Relaxed structures: Ca2CdAsBi

Films of Ca2CdAsBi were cut with (010) or (110) faces. Each has the bulk's composition, and bare surfaces. Indices refer to the conventional cell of the ordered crystal (Cmc21). The in-plane lattice was held at the bulk's, and all atoms relaxed.

Ca2CdAsBi (Cmc21), relaxed in N12 (VASP):
{"group": "Cmc2_1", "cell": {"a": 4.51, "b": 16.165, "c": 7.502}, "sites": [["As", "4a", 0, 0.1742, 0.2836], ["Bi", "4a", 0, 0.4122, 0.2714], ["Ca", "4a", 0, 0.0246, 0.4946], ["Ca", "4a", 0, 0.2245, 0.9129], ["Cd", "4a", 0, 0.4046, 0.6777]]}

Ca2CdAsBi (Cmc21), relaxed in r2SCAN+D3(BJ)-ATM (our DFT code):
{"group": "Cmc2_1", "cell": {"a": 4.471, "b": 16.469, "c": 7.639}, "sites": [["As", "4a", 0, 0.1773, 0.2754], ["Bi", "4a", 0, 0.4216, 0.2884], ["Ca", "4a", 0, 0.0348, 0.5015], ["Ca", "4a", 0, 0.218, 0.8975], ["Cd", "4a", 0, 0.4035, 0.6773]]}

Ca2CdAsBi (Cmc21), relaxed in LDA (CP2K):
{"group": "Cmc2_1", "cell": {"a": 4.419, "b": 16.116, "c": 7.5}, "sites": [["As", "4a", 0, 0.1767, 0.2771], ["Bi", "4a", 0, 0.4184, 0.2842], ["Ca", "4a", 0, 0.0329, 0.5014], ["Ca", "4a", 0, 0.2204, 0.9009], ["Cd", "4a", 0, 0.4047, 0.6765]]}

The (010) surface of Ca2CdAsBi (Cmc21), 8.1 Å film, relaxed in HSE06 (our DFT code):
10
Lattice="7.7245 0 0 0 4.4949 0 0 0 20.1841" pbc="T T F"
Ca 4.578 2.247 6.916
As 1.772 2.247 7.16
Cd 2.455 0 8.349
Bi 5.533 0 8.789
Ca 0.028 2.247 9.482
Ca 3.891 2.247 10.702
Bi 1.671 0 11.395
Cd 6.318 0 11.835
As 5.634 2.247 13.025
Ca 0.716 2.247 13.268

The (010) surface of Ca2CdAsBi (Cmc21), 8.1 Å film, relaxed in PBEsol (our DFT code):
10
Lattice="7.5858 0 0 0 4.4706 0 0 0 20.1841" pbc="T T F"
Ca 4.495 2.235 6.933
As 1.713 2.235 7.214
Cd 2.415 0 8.397
Bi 5.458 0 8.779
Ca 0.027 2.235 9.536
Ca 3.82 2.235 10.648
Bi 1.665 0 11.405
Cd 6.208 0 11.788
As 5.506 2.235 12.97
Ca 0.702 2.235 13.251

The (010) surface of Ca2CdAsBi (Cmc21), 8.1 Å film, relaxed in r2SCAN (our DFT code):
10
Lattice="7.7038 0 0 0 4.4859 0 0 0 20.1841" pbc="T T F"
Ca 4.564 2.243 6.916
As 1.762 2.243 7.167
Cd 2.451 0 8.357
Bi 5.52 0 8.788
Ca 0.03 2.243 9.483
Ca 3.882 2.243 10.701
Bi 1.668 0 11.396
Cd 6.303 0 11.827
As 5.614 2.243 13.017
Ca 0.712 2.243 13.268

The (010) surface of Ca2CdAsBi (Cmc21), 8.1 Å film, relaxed in N12 (VASP):
10
Lattice="7.5038 0 0 0 4.5098 0 0 0 20.1841" pbc="T T F"
Ca 4.387 2.255 6.924
As 1.635 2.255 7.274
Cd 2.392 0 8.415
Bi 5.491 0 8.679
Ca 0.051 2.255 9.669
Ca 3.803 2.255 10.515
Bi 1.739 0 11.505
Cd 6.144 0 11.769
As 5.387 2.255 12.91
Ca 0.635 2.255 13.261

The (010) surface of Ca2CdAsBi (Cmc21), 8.1 Å film, relaxed in r2SCAN+D3(BJ)-ATM (our DFT code):
10
Lattice="7.6384 0 0 0 4.4701 0 0 0 20.1841" pbc="T T F"
Ca 4.537 2.235 6.915
As 1.734 2.235 7.165
Cd 2.424 0 8.361
Bi 5.48 0 8.792
Ca 0.032 2.235 9.495
Ca 3.851 2.235 10.689
Bi 1.661 0 11.392
Cd 6.244 0 11.824
As 5.553 2.235 13.019
Ca 0.717 2.235 13.269

The (010) surface of Ca2CdAsBi (Cmc21), 8.1 Å film, relaxed in LDA (CP2K):
10
Lattice="7.4993 0 0 0 4.4196 0 0 0 20.1841" pbc="T T F"
Ca 4.448 2.21 6.95
As 1.685 2.21 7.232
Cd 2.39 0 8.418
Bi 5.397 0 8.789
Ca 0.028 2.21 9.528
Ca 3.777 2.21 10.656
Bi 1.647 0 11.395
Cd 6.14 0 11.766
As 5.435 2.21 12.952
Ca 0.698 2.21 13.234

The (110) surface of Ca2CdAsBi (Cmc21), 8.6 Å film, relaxed in HSE06 (our DFT code):
20
Lattice="7.7245 0 0 0 8.6123 0 0 0 21.3452" pbc="T T F"
Ca 3.975 0.486 6.686
As 5.534 2.707 7.115
Ca 0.427 3.414 7.686
Bi 5.568 6.624 7.896
Cd 2.711 6.458 8.335
Bi 1.62 0.564 8.755
Cd 6.359 0.766 8.761
Ca 4.628 3.823 9.63
As 1.789 4.581 9.936
Ca 7.709 6.769 10.411
Ca 3.846 8.031 10.935
As 5.652 1.608 11.409
Ca 0.765 2.365 11.715
Cd 2.497 5.422 12.585
Bi 5.482 5.624 12.59
Cd 6.573 8.343 13.01
Bi 1.706 8.176 13.449
Ca 4.289 2.775 13.659
As 1.672 3.481 14.23
Ca 0.113 5.702 14.66

The (110) surface of Ca2CdAsBi (Cmc21), 8.6 Å film, relaxed in PBEsol (our DFT code):
20
Lattice="7.5858 0 0 0 8.4269 0 0 0 21.3452" pbc="T T F"
Ca 3.911 0.427 6.658
As 5.387 2.675 7.09
Ca 0.312 3.583 7.736
Bi 5.536 6.425 7.905
Cd 2.647 6.358 8.305
Cd 6.288 0.774 8.705
Bi 1.661 0.691 8.779
Ca 4.488 3.673 9.632
As 1.764 4.549 10.002
Ca 0.016 6.748 10.448
Ca 3.809 7.734 10.897
As 5.557 1.506 11.343
Ca 0.695 2.382 11.714
Cd 2.495 5.281 12.64
Bi 5.454 5.365 12.566
Cd 6.44 8.124 13.04
Bi 1.743 8.057 13.44
Ca 4.105 2.472 13.609
As 1.594 3.38 14.255
Ca 0.118 5.628 14.687

The (110) surface of Ca2CdAsBi (Cmc21), 8.6 Å film, relaxed in r2SCAN (our DFT code):
20
Lattice="7.7038 0 0 0 8.5949 0 0 0 21.3452" pbc="T T F"
Ca 3.97 0.466 6.685
As 5.509 2.695 7.128
Ca 0.414 3.436 7.683
Bi 5.568 6.598 7.908
Cd 2.705 6.448 8.339
Bi 1.622 0.578 8.751
Cd 6.345 0.765 8.767
Ca 4.608 3.81 9.636
As 1.778 4.577 9.944
Ca 7.694 6.772 10.416
Ca 3.842 7.998 10.93
As 5.63 1.599 11.402
Ca 0.756 2.366 11.709
Cd 2.493 5.411 12.578
Bi 5.474 5.598 12.594
Cd 6.557 8.322 13.006
Bi 1.716 8.173 13.438
Ca 4.266 2.739 13.662
As 1.657 3.481 14.218
Ca 0.118 5.71 14.66

The (110) surface of Ca2CdAsBi (Cmc21), 8.6 Å film, relaxed in N12 (VASP):
20
Lattice="7.5038 0 0 0 8.3894 0 0 0 21.3452" pbc="T T F"
Ca 3.883 0.418 6.612
As 5.305 2.692 7.018
Ca 0.258 3.635 7.769
Bi 5.521 6.384 7.857
Cd 2.571 6.339 8.235
Cd 6.215 0.811 8.66
Bi 1.705 0.773 8.794
Ca 4.411 3.63 9.599
As 1.736 4.565 10.018
Ca 0.06 6.824 10.505
Ca 3.812 7.593 10.841
As 5.488 1.463 11.328
Ca 0.659 2.398 11.747
Bi 5.457 5.255 12.551
Cd 2.464 5.217 12.685
Cd 6.322 8.079 13.111
Bi 1.769 8.033 13.488
Ca 4.01 2.393 13.577
As 1.553 3.336 14.327
Ca 0.131 5.61 14.734

The (110) surface of Ca2CdAsBi (Cmc21), 8.6 Å film, relaxed in r2SCAN+D3(BJ)-ATM (our DFT code):
20
Lattice="7.6384 0 0 0 8.5332 0 0 0 21.3452" pbc="T T F"
Ca 3.934 0.448 6.664
As 5.442 2.687 7.115
Ca 0.388 3.481 7.689
Bi 5.545 6.534 7.904
Cd 2.677 6.409 8.327
Cd 6.299 0.767 8.749
Bi 1.63 0.611 8.761
Ca 4.561 3.77 9.641
As 1.762 4.561 9.964
Ca 7.632 6.757 10.427
Ca 3.813 7.907 10.918
As 5.581 1.57 11.382
Ca 0.742 2.361 11.704
Cd 2.48 5.365 12.596
Bi 5.449 5.52 12.584
Cd 6.496 8.256 13.018
Bi 1.726 8.131 13.441
Ca 4.207 2.651 13.657
As 1.623 3.444 14.23
Ca 0.115 5.684 14.681

The (110) surface of Ca2CdAsBi (Cmc21), 8.6 Å film, relaxed in LDA (CP2K):
20
Lattice="7.4993 0 0 0 8.3535 0 0 0 21.3452" pbc="T T F"
Ca 3.865 0.43 6.698
As 5.321 2.665 7.136
Ca 0.337 3.53 7.727
Bi 5.474 6.376 7.935
Cd 2.617 6.295 8.334
Bi 1.638 0.673 8.807
Cd 6.211 0.77 8.752
Ca 4.45 3.665 9.656
As 1.731 4.485 10.001
Ca 0.002 6.662 10.441
Ca 3.752 7.694 10.904
As 5.48 1.517 11.344
Ca 0.7 2.337 11.689
Bi 5.388 5.329 12.538
Cd 2.462 5.232 12.594
Cd 6.366 8.061 13.011
Bi 1.725 7.98 13.41
Ca 4.087 2.472 13.618
As 1.571 3.338 14.209
Ca 0.115 5.572 14.647
